Relaxed point defects in Ge3SiO8 (P3221)

Each is one defect in a periodic cell, named by the atoms that it adds and removes. Nearby atoms may have rearranged, and its site needn't be the most stable one. Unless it was free, the lattice is the bulk crystal's, which may come from another functional.

One O vacancy (Ge18O47Si6, charge +2), loosely relaxed in r2SCAN:
71
Lattice="9.9436 0 0 4.9718 8.6114 0 0 0 11.2007" pbc="T T T"
O 4.449 1.625 0.385
O 9.521 1.639 0.381
O 11.555 6.335 0.481
O 1.879 2.444 1.22
O 6.967 2.625 1.297
O 9.283 6.934 1.395
O 4.154 6.937 1.474
Ge 8.634 2.318 1.744
Ge 3.524 2.213 1.759
Ge 10.844 6.754 2.197
O 4.073 3.779 2.332
O 9.277 3.835 2.346
O 11.642 8.224 2.642
O 6.218 8.167 2.669
Si 5.102 7.024 2.758
O 3.71 1.051 3.065
O 8.716 1.166 3.097
O 5.843 5.689 3.249
O 11.255 5.51 3.34
Si 7.768 0.053 3.747
Ge 5.109 4.144 3.692
Ge 10.208 4.139 3.8
Ge 7.585 8.5 3.763
O 6.28 2.918 4.119
O 8.637 7.13 4.147
O 13.832 7.349 4.058
O 11.23 2.81 4.298
O 7.026 0.41 5.126
O 4.134 4.601 5.103
O 1.824 0.42 5.236
O 9.17 4.567 5.161
Si 1.179 1.857 5.624
Ge 6.175 1.905 5.573
Ge 8.591 6.157 5.64
Ge 3.739 6.207 5.657
O 4.497 1.686 6.022
O 9.571 1.645 6.053
O 12.011 6.093 6.112
O 6.971 6.007 6.287
O 1.954 2.537 6.879
O 6.995 2.657 6.922
O 4.683 7.038 6.857
O 9.513 6.973 6.897
Ge 8.654 2.327 7.385
Ge 3.624 2.397 7.394
Si 6.17 6.741 7.502
Ge 11.128 6.721 7.509
O 9.301 3.889 7.878
O 4.107 4.025 7.882
O 6.852 8.122 7.991
O 11.795 8.244 8.034
O 8.715 1.275 8.793
O 3.843 1.388 8.816
O 6.052 5.813 8.828
O 11.212 5.651 8.951
Ge 2.879 0.02 9.347
Si 7.732 0.099 9.301
Ge 10.3 4.134 9.28
Ge 5.067 4.449 9.305
O 9.091 7.415 9.712
O 11.247 2.774 9.823
O 6.194 3.202 9.798
O 13.593 7.467 9.869
O 6.774 0.517 10.54
O 1.816 0.377 10.707
O 9.365 4.707 10.685
O 4.002 4.808 10.697
Ge 9.724 6.398 10.953
Si 1.133 1.794 11.129
Ge 6.082 2.028 11.096
Ge 13.333 6.369 11.195

One O vacancy (Ge18O47Si6, charge -2), loosely relaxed in r2SCAN:
71
Lattice="9.9436 0 0 4.9718 8.6114 0 0 0 11.2007" pbc="T T T"
Ge 8.581 6.23 0.139
O 9.546 1.636 0.424
O 4.495 1.648 0.452
O 11.891 6.081 0.472
O 6.904 6.075 0.635
O 1.962 2.43 1.236
O 7.011 2.631 1.308
O 4.552 6.938 1.337
O 9.46 6.896 1.502
Ge 8.701 2.379 1.797
Ge 3.582 2.244 1.857
Si 6.064 6.707 1.884
Ge 11.129 6.574 2.007
O 9.405 3.89 2.225
O 4.154 3.847 2.309
O 6.7 8.092 2.417
O 11.776 8.162 2.45
O 8.694 1.217 3.136
O 6.076 5.688 3.142
O 3.807 1.155 3.212
O 11.455 5.426 3.253
Si 7.75 0.026 3.678
Ge 5.091 4.364 3.706
Ge 7.743 8.445 3.827
Ge 10.133 4.26 3.941
O 11.314 2.802 4.207
O 6.252 3.138 4.202
O 13.643 7.431 4.263
O 8.74 7.16 4.401
O 6.831 0.483 4.945
O 1.716 0.391 5.131
O 4.078 4.757 5.091
Si 1.174 1.872 5.495
Ge 6.149 1.98 5.519
Ge 13.423 6.332 5.627
Ge 8.552 5.978 5.879
O 4.496 1.681 6.015
O 9.559 1.734 6.011
O 6.715 6.257 6.136
O 11.76 6.145 6.153
O 1.931 2.46 6.835
O 7.013 2.61 6.918
O 4.376 6.939 7.023
O 9.275 7.235 7.219
Ge 3.579 2.309 7.381
Ge 8.683 2.329 7.409
Si 5.948 6.758 7.431
Ge 10.921 6.817 7.577
O 4.135 3.898 7.892
O 9.273 3.88 7.979
O 6.525 8.163 8.027
O 11.807 8.262 8.07
O 6.11 5.72 8.7
O 8.755 1.237 8.787
O 3.755 1.263 8.785
O 11.233 5.648 8.902
Ge 5.174 4.351 9.243
Si 7.785 0.046 9.318
Ge 7.686 8.541 9.285
Ge 10.215 4.308 9.404
O 6.253 3.06 9.749
O 13.692 7.442 9.843
O 11.198 2.951 9.933
O 8.743 7.304 9.946
O 6.858 0.477 10.579
O 1.728 0.46 10.65
O 4.192 4.745 10.65
O 9.099 4.662 10.726
Ge 6.139 1.971 11.142
Si 1.138 1.873 11.158
Ge 13.552 6.316 11.186

One O vacancy (Ge18O47Si6, charge -1, atomic moments summing to 0.8 μB), loosely relaxed in r2SCAN:
71
Lattice="9.9436 0 0 4.9718 8.6114 0 0 0 11.2007" pbc="T T T"
Ge 8.587 6.254 0.104
O 4.473 1.635 0.416
O 9.526 1.693 0.495
O 11.936 6.021 0.508
O 6.919 6.099 0.613
O 1.95 2.5 1.217
O 6.965 2.598 1.319
O 4.569 6.912 1.35
O 9.473 6.934 1.459
Ge 3.59 2.314 1.79
Ge 8.635 2.379 1.862
Si 6.091 6.711 1.876
Ge 11.132 6.614 1.972
O 4.204 3.899 2.248
O 9.218 3.933 2.368
O 6.699 8.118 2.388
O 11.801 8.174 2.445
O 6.158 5.69 3.138
O 8.686 1.227 3.201
O 3.743 1.29 3.208
O 11.349 5.485 3.278
Si 7.749 0.009 3.707
Ge 5.175 4.339 3.652
Ge 7.7 8.566 3.784
Ge 10.055 4.379 3.947
O 6.287 3.078 4.171
O 11.131 2.96 4.342
O 13.655 7.409 4.251
O 8.756 7.313 4.354
O 6.805 0.434 4.967
O 4.156 4.716 5.036
O 1.64 0.479 5.067
Ge 6.115 1.944 5.511
Si 11.026 1.915 5.562
Ge 13.525 6.283 5.598
Ge 8.651 6.073 5.706
O 4.452 1.659 5.994
O 9.491 1.715 6.087
O 6.881 6.153 6.146
O 11.876 6.039 6.152
O 1.904 2.456 6.873
O 6.943 2.595 6.928
O 4.517 6.891 6.957
O 9.39 7.057 7.106
Ge 3.57 2.31 7.376
Si 6.067 6.696 7.419
Ge 8.595 2.323 7.468
Ge 11.04 6.727 7.554
O 4.157 3.892 7.873
O 9.207 3.9 7.963
O 6.615 8.12 7.986
O 11.839 8.209 8.061
O 6.179 5.668 8.691
O 8.705 1.243 8.849
O 3.753 1.261 8.778
O 11.255 5.596 8.909
Ge 5.209 4.317 9.224
Si 7.774 0.006 9.343
Ge 7.661 8.577 9.316
Ge 10.181 4.293 9.386
O 6.279 3.017 9.734
O 11.137 2.917 9.899
O 8.733 7.315 9.904
O 13.698 7.41 9.852
O 6.819 0.412 10.592
O 4.231 4.716 10.635
O 1.681 0.472 10.668
O 9.13 4.674 10.751
Ge 6.133 1.934 11.126
Si 1.101 1.9 11.171
Ge 3.645 6.276 11.194

One O vacancy (Ge18O47Si6, charge +1, atomic moments summing to 0.7 μB), loosely relaxed in r2SCAN:
71
Lattice="9.9436 0 0 4.9718 8.6114 0 0 0 11.2007" pbc="T T T"
Ge 13.499 6.297 0
Ge 8.44 6.247 0.057
O 4.443 1.651 0.338
O 9.494 1.722 0.412
O 11.835 6.018 0.48
O 1.884 2.474 1.232
O 6.925 2.615 1.307
O 4.397 6.986 1.395
O 9.318 6.967 1.453
Ge 3.543 2.255 1.724
Ge 8.596 2.35 1.781
Ge 10.977 6.621 1.9
O 4.138 3.81 2.292
O 9.142 3.879 2.433
O 11.718 8.115 2.481
O 6.323 8.175 2.708
Si 5.209 7.033 2.759
O 8.712 1.145 3.076
O 3.734 1.159 3.088
O 11.259 5.517 3.251
O 5.908 5.681 3.272
Si 12.718 8.602 3.63
Ge 5.139 4.144 3.687
Ge 10.198 4.226 3.799
Ge 7.651 8.585 3.816
O 13.863 7.327 3.998
O 6.316 2.937 4.141
O 11.176 2.857 4.29
O 8.699 7.25 4.257
O 6.995 0.361 5.006
O 4.107 4.589 5.061
O 1.805 0.498 5.243
O 9.231 4.654 5.214
Si 1.168 1.937 5.636
Ge 6.219 1.859 5.55
Ge 3.695 6.206 5.572
Ge 8.616 6.227 5.693
O 4.537 1.63 5.999
O 11.957 6.19 6.002
O 9.585 1.741 6.138
O 6.958 6.06 6.234
O 2.011 2.617 6.845
O 4.62 6.963 6.836
O 7.007 2.584 6.931
O 9.49 6.97 7.031
Ge 3.662 2.358 7.365
Ge 8.66 2.367 7.497
Si 6.125 6.739 7.453
Ge 11.157 6.707 7.506
O 4.233 3.951 7.856
O 6.699 8.168 7.94
O 9.168 3.954 8.044
O 11.829 8.225 8.051
O 8.748 1.227 8.829
O 3.809 1.305 8.766
O 11.376 5.536 8.805
O 6.137 5.774 8.762
Ge 2.741 0.016 9.307
Si 7.779 0.031 9.329
Ge 5.202 4.379 9.261
Ge 10.238 4.324 9.398
O 6.305 3.101 9.747
O 11.184 2.922 9.871
O 8.745 7.311 9.85
O 13.668 7.407 9.853
O 6.829 0.454 10.578
O 1.707 0.476 10.658
O 4.27 4.767 10.712
O 9.296 4.739 10.829
Si 11.033 1.901 11.127
Ge 6.11 1.965 11.082

One O vacancy (Ge36O95Si12), loosely relaxed in r2SCAN:
143
Lattice="-9.9436 0 -5.6003 4.9718 8.6114 -5.6003 4.9718 -8.6114 -11.2007" pbc="T T T"
O 1.699 -0.456 -20.044
O -1.255 1.249 -19.154
Si -2.185 0.013 -18.666
Ge 2.687 0.061 -18.684
O -1.25 -1.211 -18.156
O 3.741 -1.218 -18.106
O -0.757 -3.889 -17.359
O 6.838 0.431 -17.401
O 1.632 0.608 -17.392
Si -3.878 -6.687 -16.802
Ge -1.344 -2.328 -16.797
Si 1.033 1.975 -16.766
Ge 3.6 -2.295 -16.721
O 4.477 1.657 -16.416
O -2.987 -2.606 -16.237
O 1.933 -2.46 -16.212
O -0.47 1.675 -16.232
O -3.019 -6.097 -15.554
O 1.926 2.494 -15.505
O -3.021 2.606 -15.463
O -0.423 -1.689 -15.44
O 4.482 -1.631 -15.346
Ge -1.352 -6.244 -15.053
Ge 3.604 2.33 -15.039
Si 1.106 -1.883 -14.935
Ge 6.143 -1.932 -14.855
Ge -1.39 2.309 -14.876
Ge -3.822 -1.933 -14.837
O -0.747 -4.667 -14.57
O 4.202 -4.688 -14.386
O 1.694 -0.458 -14.432
O -0.751 3.89 -14.424
O -3.114 -0.409 -14.325
O 6.836 -0.409 -14.338
O 1.224 -2.904 -13.672
O -3.689 5.64 -13.725
O -1.214 -7.268 -13.624
O 3.78 1.298 -13.622
O -3.712 -3.025 -13.465
O 6.286 -3.021 -13.474
O -1.266 1.222 -13.509
Ge 0.263 -4.282 -13.176
Ge 2.708 0.016 -13.073
Ge 5.196 -4.31 -12.981
Si -2.204 -0.018 -13.035
Ge 0.226 4.279 -12.999
Ge -4.962 -4.094 -12.79
O 1.343 -5.575 -12.674
O -3.656 3.013 -12.677
O 6.324 3.055 -12.644
O 6.158 -5.681 -12.478
O 3.766 -1.278 -12.534
O -1.258 -1.239 -12.547
O 1.185 2.909 -12.484
O -3.985 -5.47 -12.287
O -0.731 -3.925 -11.766
O -3.141 0.396 -11.772
O 6.812 0.419 -11.801
O 4.211 4.687 -11.782
O 1.687 0.481 -11.715
O 4.192 -3.901 -11.588
O -0.795 4.694 -11.621
Ge 1.175 -6.655 -11.286
Ge -6.209 -2.502 -11.269
Ge -3.829 1.936 -11.289
Ge 6.115 1.939 -11.286
Ge -1.32 -2.372 -11.203
Si 1.09 1.902 -11.209
Ge 3.606 -2.311 -11.116
Ge -1.357 6.285 -11.122
O -5.494 1.66 -10.803
O 4.445 1.664 -10.816
O -0.435 1.701 -10.696
O 4.551 -6.826 -10.632
O -2.96 -2.674 -10.646
O 1.941 -2.483 -10.604
O 2.03 6.007 -10.643
O -3.023 6.134 -10.607
O 1.978 -5.981 -9.871
O 1.919 2.511 -9.947
O -3.001 2.614 -9.888
O -5.385 6.921 -9.855
O -5.441 -1.788 -9.826
O -0.419 -1.715 -9.843
O 4.471 -1.611 -9.751
O -0.477 6.958 -9.749
Ge -6.356 2.344 -9.424
Ge 3.584 2.348 -9.431
Ge 3.622 -6.196 -9.27
Ge -3.794 -1.974 -9.261
Si 1.111 -1.895 -9.335
Ge -1.353 2.345 -9.34
Si -3.858 6.727 -9.342
Ge 1.185 6.676 -9.252
O -0.768 -4.699 -8.957
O 4.183 3.932 -8.953
O -5.767 3.929 -8.941
O 1.69 -0.472 -8.819
O -0.766 3.909 -8.792
O -3.128 -0.439 -8.744
O 4.062 -4.616 -8.628
O 1.218 -2.92 -8.071
O -3.765 5.707 -8.076
O -1.26 1.219 -7.99
O -6.194 1.3 -8.016
O 3.751 1.317 -8.017
O -3.647 -3.048 -7.868
O 1.318 5.588 -7.872
Ge 0.248 -4.291 -7.576
Ge -4.739 4.344 -7.567
Ge 5.23 4.327 -7.585
Ge -7.251 -0.002 -7.482
Si -2.19 -0.009 -7.481
Ge 2.707 0.014 -7.462
Ge 0.226 4.298 -7.388
O -3.654 3.047 -7.08
O -1.248 -1.227 -6.974
O 3.735 7.401 -6.967
O -6.169 -1.27 -6.92
O 3.795 -1.253 -6.932
O 1.192 2.936 -6.867
O -3.119 0.421 -6.215
O 4.249 4.728 -6.176
O -8.293 0.493 -6.144
O 1.671 0.487 -6.122
O -0.798 4.733 -6.019
Ge -3.806 1.949 -5.707
Ge -1.302 -2.349 -5.619
Si 1.091 1.91 -5.607
Ge 3.645 6.28 -5.614
O -5.466 1.649 -5.214
O 2.068 -2.62 -5.066
O -0.437 1.72 -5.097
O 1.999 6.005 -5.057
O -0.297 -1.743 -4.316
O 1.92 2.503 -4.337
O -2.995 2.619 -4.293
Si 1.232 -1.974 -3.815
Ge -1.349 2.356 -3.734
O 1.784 -0.538 -3.289
O -3.096 -0.41 -3.14
O -1.24 1.241 -2.375
Si -2.174 0.015 -1.867

One O vacancy (Ge18O47Si6, charge +2), loosely relaxed in HSE06:
71
Lattice="9.9436 0 0 4.9718 8.6114 0 0 0 11.2007" pbc="T T T"
Si 10.96 2.029 0.015
Ge 8.441 6.263 0.096
O 4.368 1.798 0.278
O 9.47 1.724 0.502
O 11.787 6.053 0.455
O 6.773 6.119 0.6
O 6.818 2.549 1.32
O 1.85 2.619 1.449
O 4.407 6.92 1.381
O 9.299 6.774 1.566
Ge 8.432 2.178 1.849
Ge 3.682 2.353 1.767
Si 5.928 6.682 1.864
Ge 10.997 6.506 1.951
O 6.553 8.122 2.364
O 9.225 3.615 2.501
O 4.047 3.892 2.46
O 11.598 7.983 2.62
Ge 10.906 3.552 2.909
O 3.88 1.121 2.993
O 8.599 1.003 3.116
O 11.387 5.199 3.102
O 6.063 5.702 3.143
Ge 7.845 8.413 3.468
Ge 5.17 4.344 3.765
Si 12.647 8.455 3.761
O 6.283 3.046 4.13
O 1.472 2.476 4.172
O 8.743 7.14 4.287
O 13.621 7.281 4.29
O 6.84 0.394 5.033
O 2.168 0.25 5.194
O 4.206 4.699 5.188
Ge 6.262 1.962 5.518
Si 1.342 1.703 5.594
Ge 13.486 6.246 5.699
Ge 8.141 7.314 5.93
O 9.757 1.517 6.065
O 4.623 1.702 6.079
O 11.796 6.072 6.152
O 6.848 6.248 6.36
O 2.096 2.457 6.785
O 7.219 2.644 6.806
O 4.434 6.942 7.054
O 9.356 7.37 7.145
Ge 8.817 2.255 7.389
Ge 3.73 2.407 7.407
Ge 11.01 6.844 7.518
Si 5.934 6.782 7.623
O 9.439 3.82 7.866
O 4.178 4.01 7.922
O 6.65 8.204 8.037
O 11.83 8.303 8.013
O 8.795 1.219 8.805
O 3.781 1.347 8.805
O 6.082 5.806 8.89
O 11.069 5.787 8.915
Si 7.779 0.049 9.295
Ge 5.14 4.405 9.338
Ge 2.703 0.111 9.399
Ge 10.126 4.391 9.373
O 6.259 3.116 9.719
O 13.628 7.411 9.839
O 8.672 7.435 10.017
O 11.153 3.146 10.084
O 6.835 0.492 10.552
O 4.126 4.736 10.727
O 8.992 4.719 10.682
O 1.741 0.675 10.764
Ge 6.075 1.978 11.025
Ge 13.457 6.316 11.191

One O vacancy (Ge18O47Si6, charge +1, atomic moments summing to 0.7 μB), loosely relaxed in HSE06:
71
Lattice="9.9436 0 0 4.9718 8.6114 0 0 0 11.2007" pbc="T T T"
Ge 3.661 6.233 0.005
Ge 8.576 6.287 0.063
O 4.476 1.623 0.394
O 9.52 1.76 0.575
O 11.968 5.965 0.585
O 6.923 6.129 0.592
O 1.951 2.495 1.239
O 6.931 2.594 1.326
O 4.562 6.885 1.358
O 9.456 6.968 1.429
Ge 3.618 2.355 1.732
Ge 8.555 2.343 1.911
Si 6.087 6.701 1.859
Ge 11.118 6.735 1.902
O 4.234 3.918 2.225
O 6.659 8.133 2.359
O 9.028 3.955 2.514
O 11.812 8.229 2.463
O 6.207 5.687 3.127
O 3.727 1.355 3.175
O 8.681 1.253 3.274
O 11.204 5.662 3.331
Ge 5.233 4.316 3.613
Ge 2.655 0.083 3.693
Si 7.748 0.014 3.754
Ge 10.097 4.42 3.801
O 6.317 3.053 4.174
O 13.647 7.396 4.243
O 8.742 7.435 4.273
O 10.95 3.115 4.527
O 6.794 0.418 5.005
O 1.613 0.592 5.001
O 4.207 4.695 4.985
Ge 6.098 1.936 5.521
Ge 3.666 6.249 5.567
Ge 8.607 6.359 5.628
Si 10.963 1.936 5.668
O 4.437 1.65 5.995
O 6.981 6.049 6.145
O 9.461 1.673 6.184
O 11.982 5.962 6.158
O 1.91 2.469 6.905
O 6.915 2.589 6.936
O 4.63 6.851 6.898
O 9.516 6.827 7.022
Ge 3.585 2.322 7.382
Si 6.134 6.636 7.44
Ge 8.531 2.299 7.539
Ge 11.187 6.618 7.569
O 4.186 3.892 7.865
O 6.735 8.056 7.927
O 9.173 3.873 7.987
O 11.808 8.159 8.085
O 6.226 5.607 8.683
O 3.734 1.275 8.778
O 8.657 1.209 8.897
O 11.248 5.542 8.941
Ge 5.223 4.281 9.229
Ge 7.647 8.607 9.329
Ge 10.143 4.265 9.408
Si 12.715 8.571 9.376
O 6.294 2.987 9.733
O 13.655 7.346 9.849
O 11.1 2.905 9.924
O 8.72 7.333 9.868
O 6.812 0.374 10.638
O 4.257 4.692 10.635
O 1.628 0.474 10.655
O 9.147 4.701 10.788
Ge 6.134 1.915 11.115
Si 11.027 1.904 11.198

One O vacancy (Ge18O47Si6), loosely relaxed in HSE06:
71
Lattice="9.9436 0 0 4.9718 8.6114 0 0 0 11.2007" pbc="T T T"
Ge 3.649 6.245 0.009
Ge 8.581 6.296 0.074
O 4.492 1.639 0.405
O 9.524 1.788 0.59
O 11.962 5.973 0.585
O 6.923 6.149 0.594
O 1.964 2.497 1.219
O 6.96 2.608 1.335
O 4.567 6.899 1.351
O 9.47 6.971 1.426
Ge 3.615 2.345 1.748
Si 6.091 6.721 1.865
Ge 8.592 2.404 1.951
Ge 11.112 6.67 1.957
O 4.236 3.913 2.224
O 6.659 8.142 2.381
O 11.805 8.193 2.464
O 9.022 3.981 2.594
O 6.196 5.686 3.116
O 3.721 1.346 3.183
O 8.676 1.237 3.259
O 11.183 5.601 3.341
Ge 5.233 4.315 3.611
Si 7.745 0.004 3.74
Ge 2.671 0.057 3.738
Ge 9.941 4.535 4.011
O 6.31 3.047 4.171
O 13.65 7.392 4.241
O 8.716 7.413 4.292
O 10.897 3.157 4.533
O 6.797 0.417 4.998
O 1.602 0.62 5.005
O 4.216 4.689 4.987
Ge 6.098 1.93 5.518
Ge 8.707 6.135 5.512
Si 10.951 1.978 5.64
Ge 3.678 6.248 5.567
O 4.436 1.659 5.996
O 7.056 5.982 6.131
O 9.455 1.676 6.18
O 12.005 5.964 6.172
O 1.9 2.487 6.899
O 6.91 2.579 6.938
O 4.686 6.836 6.867
O 9.502 6.81 6.949
Ge 3.57 2.325 7.376
Si 6.205 6.603 7.379
Ge 8.534 2.299 7.53
Ge 11.135 6.632 7.538
O 4.184 3.889 7.872
O 6.751 8.037 7.905
O 9.168 3.872 7.992
O 11.793 8.156 8.082
O 6.247 5.603 8.661
O 3.722 1.279 8.773
O 8.652 1.204 8.885
O 11.234 5.557 8.924
Ge 5.233 4.298 9.223
Ge 7.641 8.597 9.308
Ge 10.14 4.28 9.405
Si 12.701 8.572 9.366
O 6.295 3.003 9.746
O 11.094 2.916 9.921
O 8.72 7.339 9.873
O 13.645 7.356 9.851
O 6.808 0.392 10.627
O 1.622 0.484 10.634
O 4.262 4.713 10.627
O 9.135 4.709 10.78
Ge 6.152 1.932 11.135
Si 11.024 1.911 11.193

One O vacancy (Ge18O47Si6, charge -1, atomic moments summing to 0.8 μB), loosely relaxed in HSE06:
71
Lattice="9.9436 0 0 4.9718 8.6114 0 0 0 11.2007" pbc="T T T"
Ge 8.592 6.261 0.099
O 4.483 1.643 0.426
O 9.534 1.696 0.502
O 11.947 6.033 0.519
O 6.929 6.106 0.613
O 1.96 2.493 1.215
O 6.978 2.591 1.315
O 4.573 6.907 1.345
O 9.48 6.928 1.449
Ge 3.592 2.305 1.794
Ge 8.638 2.373 1.862
Si 6.091 6.704 1.872
Ge 11.129 6.61 1.973
O 4.204 3.881 2.262
O 9.236 3.912 2.376
O 6.697 8.105 2.394
O 11.795 8.161 2.459
O 6.147 5.679 3.126
O 8.676 1.223 3.196
O 3.733 1.272 3.197
O 11.326 5.487 3.277
Si 7.744 0.009 3.71
Ge 5.168 4.338 3.655
Ge 7.694 8.558 3.783
Ge 10.036 4.389 3.963
O 6.278 3.086 4.183
O 11.116 2.967 4.345
O 8.742 7.306 4.347
O 13.645 7.412 4.256
O 6.812 0.449 4.969
O 4.159 4.732 5.033
O 1.646 0.486 5.062
Ge 6.121 1.952 5.514
Si 11.035 1.918 5.557
Ge 13.528 6.29 5.601
Ge 8.653 6.061 5.689
O 4.466 1.671 6
O 9.507 1.723 6.095
O 6.89 6.166 6.149
O 11.888 6.046 6.159
O 1.918 2.458 6.861
O 6.962 2.588 6.922
O 4.52 6.887 6.959
O 9.402 7.046 7.082
Ge 3.576 2.308 7.373
Si 6.068 6.693 7.418
Ge 8.605 2.319 7.468
Ge 11.04 6.723 7.551
O 4.162 3.88 7.88
O 9.211 3.886 7.972
O 6.612 8.111 7.995
O 11.832 8.199 8.069
O 6.168 5.66 8.683
O 8.697 1.237 8.84
O 3.74 1.254 8.764
O 11.24 5.594 8.9
Ge 5.202 4.316 9.227
Si 7.768 0.005 9.341
Ge 7.658 8.577 9.314
Ge 10.178 4.295 9.387
O 6.266 3.025 9.747
O 11.129 2.925 9.91
O 8.719 7.32 9.905
O 13.688 7.413 9.854
O 6.826 0.429 10.59
O 4.231 4.733 10.628
O 1.683 0.483 10.66
O 9.13 4.69 10.739
Ge 6.134 1.941 11.13
Si 1.103 1.903 11.175
Ge 3.647 6.283 11.194

One O vacancy (Ge18O47Si6, charge -2), loosely relaxed in HSE06:
71
Lattice="9.9436 0 0 4.9718 8.6114 0 0 0 11.2007" pbc="T T T"
Ge 8.584 6.239 0.129
O 9.552 1.636 0.432
O 4.511 1.649 0.468
O 11.912 6.098 0.48
O 6.917 6.082 0.639
O 1.975 2.419 1.24
O 7.022 2.628 1.301
O 4.563 6.933 1.331
O 9.474 6.891 1.481
Ge 8.7 2.369 1.798
Ge 3.587 2.228 1.863
Si 6.069 6.698 1.884
Ge 11.132 6.572 2.001
O 9.421 3.862 2.217
O 4.159 3.82 2.326
O 6.7 8.073 2.43
O 11.767 8.152 2.464
O 8.679 1.209 3.13
O 6.069 5.669 3.125
O 3.799 1.133 3.204
O 11.447 5.427 3.236
Si 7.741 0.022 3.681
Ge 5.087 4.361 3.709
Ge 7.742 8.432 3.83
Ge 10.119 4.274 3.937
O 11.31 2.817 4.206
O 6.241 3.142 4.215
O 13.628 7.432 4.27
O 8.728 7.148 4.396
O 6.837 0.498 4.945
O 1.719 0.403 5.116
O 4.084 4.776 5.085
Si 1.185 1.88 5.483
Ge 6.157 1.986 5.524
Ge 13.426 6.338 5.632
Ge 8.528 5.965 5.878
O 4.514 1.691 6.027
O 9.579 1.741 6.013
O 6.698 6.287 6.141
O 11.77 6.144 6.16
O 1.948 2.462 6.818
O 7.039 2.606 6.908
O 4.363 6.943 7.029
O 9.288 7.221 7.207
Ge 3.583 2.304 7.379
Ge 8.698 2.319 7.406
Si 5.933 6.766 7.438
Ge 10.922 6.814 7.573
O 4.14 3.882 7.902
O 9.283 3.856 7.987
O 6.509 8.159 8.048
O 11.797 8.252 8.082
O 6.09 5.715 8.694
O 8.749 1.223 8.772
O 3.734 1.254 8.772
O 11.218 5.644 8.891
Ge 5.166 4.351 9.245
Si 7.781 0.044 9.314
Ge 7.67 8.549 9.29
Ge 10.215 4.31 9.402
O 6.24 3.07 9.763
O 13.685 7.444 9.843
O 8.717 7.315 9.949
O 11.192 2.966 9.955
O 6.869 0.495 10.576
O 4.195 4.761 10.646
O 1.726 0.477 10.652
O 9.102 4.685 10.707
Ge 6.144 1.977 11.144
Si 1.138 1.883 11.17
Ge 13.562 6.326 11.184
